Relaxed structures: CuGa2 with Zn on 1 of 7 Cu sites

The cell and atoms relaxed within their starting symmetry. The learned potential PET-MAD chose the sites of any additives.

The crystal (Cu6Ga14Zn), relaxed in r2SCAN:
{"group": "P-1", "cell": {"a": 6.324, "b": 7.027, "c": 8.092, "alpha": 72.28, "beta": 71.71, "gamma": 79.69}, "sites": [["Cu", "2i", 0.14, 0.2188, 0.2818], ["Cu", "2i", 0.2854, 0.9262, 0.5728], ["Cu", "2i", 0.4264, 0.6401, 0.8595], ["Ga", "2i", 0.0664, 0.8828, 0.9035], ["Ga", "2i", 0.0788, 0.8416, 0.3809], ["Ga", "2i", 0.208, 0.5924, 0.1984], ["Ga", "2i", 0.2315, 0.552, 0.6563], ["Ga", "2i", 0.3465, 0.2999, 0.477], ["Ga", "2i", 0.3741, 0.2601, 0.9491], ["Ga", "2i", 0.4948, 0.0159, 0.761], ["Zn", "1c", 0, 0.5, 0]]}
